Relaxed surfaces of GaIr3O8 (Immm)

Miller indices refer to the conventional cell with roughly a = 6.2 Å, b = 6.3 Å, c = 6.3 Å. A slab's termination, or an adsorbate's site, needn't be the most stable one. Unless it was free, the lattice is the bulk crystal's, which may come from another functional.

A (001) slab (6 Ga, 18 Ir and 48 O atoms), relaxed in RPBE:
72
Lattice="9.0196 0 0 -0.1622 9.0177 0 0 0 23.3128" pbc="T T F"
O 0 0 7.166
O 2.214 2.254 7.177
O 4.429 4.509 7.166
O 6.643 6.763 7.177
O 6.483 0.265 8.298
Ir 1.103 1.123 8.349
O 4.739 1.978 8.297
O 8.709 2.531 8.297
Ir 3.326 3.386 8.349
O 6.965 4.244 8.298
O 1.892 4.773 8.298
Ir 5.532 5.632 8.349
O 0.149 6.487 8.297
O 4.118 7.04 8.297
Ir 7.754 7.895 8.349
O 2.374 8.753 8.298
Ga 4.51 0 8.51
Ir 6.724 2.254 8.487
Ga -0.081 4.509 8.51
Ir 2.133 6.763 8.487
O 0 0 9.597
O 2.214 2.254 9.647
O 4.429 4.509 9.597
O 6.643 6.763 9.647
O 4.51 0 10.421
O 6.724 2.254 10.423
O -0.081 4.509 10.421
O 2.133 6.763 10.423
Ga 0 0 11.656
O 2.001 0.262 11.656
Ir 5.601 1.11 11.656
O 0.226 2.005 11.656
Ir 2.214 2.254 11.656
O 4.203 2.504 11.656
Ir 7.848 3.399 11.656
O 2.428 4.247 11.656
Ga 4.429 4.509 11.656
O 6.43 4.771 11.656
Ir 1.01 5.619 11.656
O 4.655 6.514 11.656
Ir 6.643 6.763 11.656
O 8.631 7.012 11.656
Ir 3.257 7.908 11.656
O 6.857 8.755 11.656
O 4.51 0 12.892
O 6.724 2.254 12.89
O -0.081 4.509 12.892
O 2.133 6.763 12.89
O 0 0 13.716
O 2.214 2.254 13.665
O 4.429 4.509 13.716
O 6.643 6.763 13.665
Ga 4.51 0 14.803
Ir 6.724 2.254 14.826
Ga -0.081 4.509 14.803
Ir 2.133 6.763 14.826
O 6.483 0.265 15.015
Ir 1.103 1.123 14.963
O 4.739 1.978 15.016
O 8.709 2.531 15.016
Ir 3.326 3.386 14.963
O 6.965 4.244 15.015
O 1.892 4.773 15.015
Ir 5.532 5.632 14.963
O 0.149 6.487 15.016
O 4.118 7.04 15.016
Ir 7.754 7.895 14.963
O 2.374 8.753 15.015
O 0 0 16.147
O 2.214 2.254 16.136
O 4.429 4.509 16.147
O 6.643 6.763 16.136

A (001) slab with O added as an adsorbate (6 Ga, 18 Ir and 49 O atoms), relaxed in RPBE with the first 44 atoms held:
73
Lattice="-0.1622 9.0177 0 -9.0196 0 0 0 0 23.3128" pbc="T T F"
O 0 0 5.916
O -6.805 2.254 5.927
O -4.591 4.509 5.916
O -2.377 6.763 5.927
O -2.536 0.265 7.048
O -4.28 1.978 7.048
O -0.31 2.531 7.048
O -2.055 4.244 7.048
O -7.127 4.774 7.048
O -8.871 6.487 7.048
O -4.901 7.04 7.048
O -6.645 8.753 7.048
Ir -7.917 1.123 7.099
Ir -5.694 3.386 7.099
Ir -3.488 5.632 7.099
Ir -1.265 7.895 7.099
Ir -2.295 2.254 7.237
Ir -6.886 6.763 7.237
Ga -4.51 0 7.26
Ga -0.081 4.509 7.26
O 0 0 8.347
O -4.591 4.509 8.347
O -6.805 2.254 8.397
O -2.377 6.763 8.397
O -4.51 0 9.171
O -2.295 2.254 9.173
O -0.081 4.509 9.171
O -6.886 6.763 9.173
Ga 0 0 10.406
O -7.019 0.262 10.406
Ir -3.419 1.11 10.406
O -8.793 2.005 10.406
Ir -6.805 2.254 10.406
O -4.817 2.504 10.406
Ir -1.172 3.399 10.406
O -6.592 4.247 10.406
Ga -4.591 4.509 10.406
O -2.59 4.771 10.406
Ir -8.01 5.619 10.406
O -4.365 6.514 10.406
Ir -2.377 6.763 10.406
O -0.388 7.013 10.406
Ir -5.763 7.907 10.406
O -2.163 8.755 10.406
O -4.505 0.005 11.629
O -0.086 4.504 11.629
O -2.295 2.254 11.652
O -6.886 6.763 11.679
O -6.805 2.254 12.409
O -2.377 6.763 12.409
O -0.014 0.014 12.453
O -4.577 4.495 12.453
Ga -4.509 0.001 13.531
Ga -0.082 4.508 13.531
Ir -2.295 2.254 13.592
Ir -7.921 1.125 13.698
Ir -5.689 3.383 13.698
O -7.129 4.772 13.696
Ir -3.485 5.627 13.698
O -8.873 6.485 13.696
O -4.899 7.041 13.696
Ir -1.268 7.899 13.698
O -6.644 8.755 13.696
O -2.544 0.26 13.765
O -4.285 1.97 13.765
O -0.306 2.539 13.765
O -2.047 4.249 13.765
Ir -6.886 6.763 13.799
O -0.003 0.003 14.876
O -6.805 2.254 14.87
O -4.588 4.506 14.876
O -2.377 6.763 14.87
O -6.886 6.763 15.557

A (001) slab with Cl added as an adsorbate (1 Cl, 6 Ga, 18 Ir and 48 O atoms), relaxed in RPBE with the first 44 atoms held:
73
Lattice="-0.1622 9.0177 0 -9.0196 0 0 0 0 23.3128" pbc="T T F"
O 0 0 5.916
O -6.805 2.254 5.927
O -4.591 4.509 5.916
O -2.377 6.763 5.927
O -2.537 0.265 7.048
O -4.28 1.978 7.047
O -0.311 2.531 7.047
O -2.054 4.244 7.048
O -7.128 4.773 7.048
O -8.871 6.487 7.047
O -4.902 7.04 7.047
O -6.645 8.753 7.048
Ir -7.917 1.123 7.099
Ir -5.694 3.386 7.099
Ir -3.488 5.632 7.099
Ir -1.265 7.895 7.099
Ir -2.295 2.254 7.237
Ir -6.886 6.763 7.237
Ga -4.51 0 7.26
Ga -0.081 4.509 7.26
O 0 0 8.347
O -4.591 4.509 8.347
O -6.805 2.254 8.397
O -2.377 6.763 8.397
O -4.51 0 9.171
O -2.295 2.254 9.173
O -0.081 4.509 9.171
O -6.886 6.763 9.173
Ga 0 0 10.406
O -7.019 0.262 10.406
Ir -3.419 1.11 10.406
O -8.793 2.005 10.406
Ir -6.805 2.254 10.406
O -4.817 2.504 10.406
Ir -1.172 3.399 10.406
O -6.592 4.247 10.406
Ga -4.591 4.509 10.406
O -2.59 4.771 10.406
Ir -8.01 5.619 10.406
O -4.365 6.514 10.406
Ir -2.377 6.763 10.406
O -0.388 7.012 10.406
Ir -5.763 7.908 10.406
O -2.163 8.755 10.406
O -9.096 4.514 11.633
O -6.886 6.763 11.646
O -4.677 9.013 11.633
O -2.295 2.255 11.655
O -6.805 2.254 12.412
O -2.377 6.763 12.413
O -4.597 4.515 12.455
O -9.176 9.012 12.456
Ga -4.509 0.001 13.543
Ga -0.081 4.508 13.543
Ir -6.886 6.764 13.587
O -2.536 0.254 13.706
Ir -7.919 1.125 13.703
O -4.292 1.978 13.707
Ir -2.296 2.255 13.712
O -0.299 2.53 13.705
Ir -5.692 3.384 13.704
O -2.056 4.255 13.705
Ir -3.486 5.63 13.703
Ir -1.267 7.897 13.704
O -7.128 4.771 13.756
O -8.874 6.486 13.757
O -4.899 7.041 13.757
O -6.644 8.756 13.756
O -6.806 2.255 14.874
O -4.605 4.522 14.879
O -2.376 6.763 14.874
O -9.168 9.005 14.879
Cl -2.295 2.256 16.003
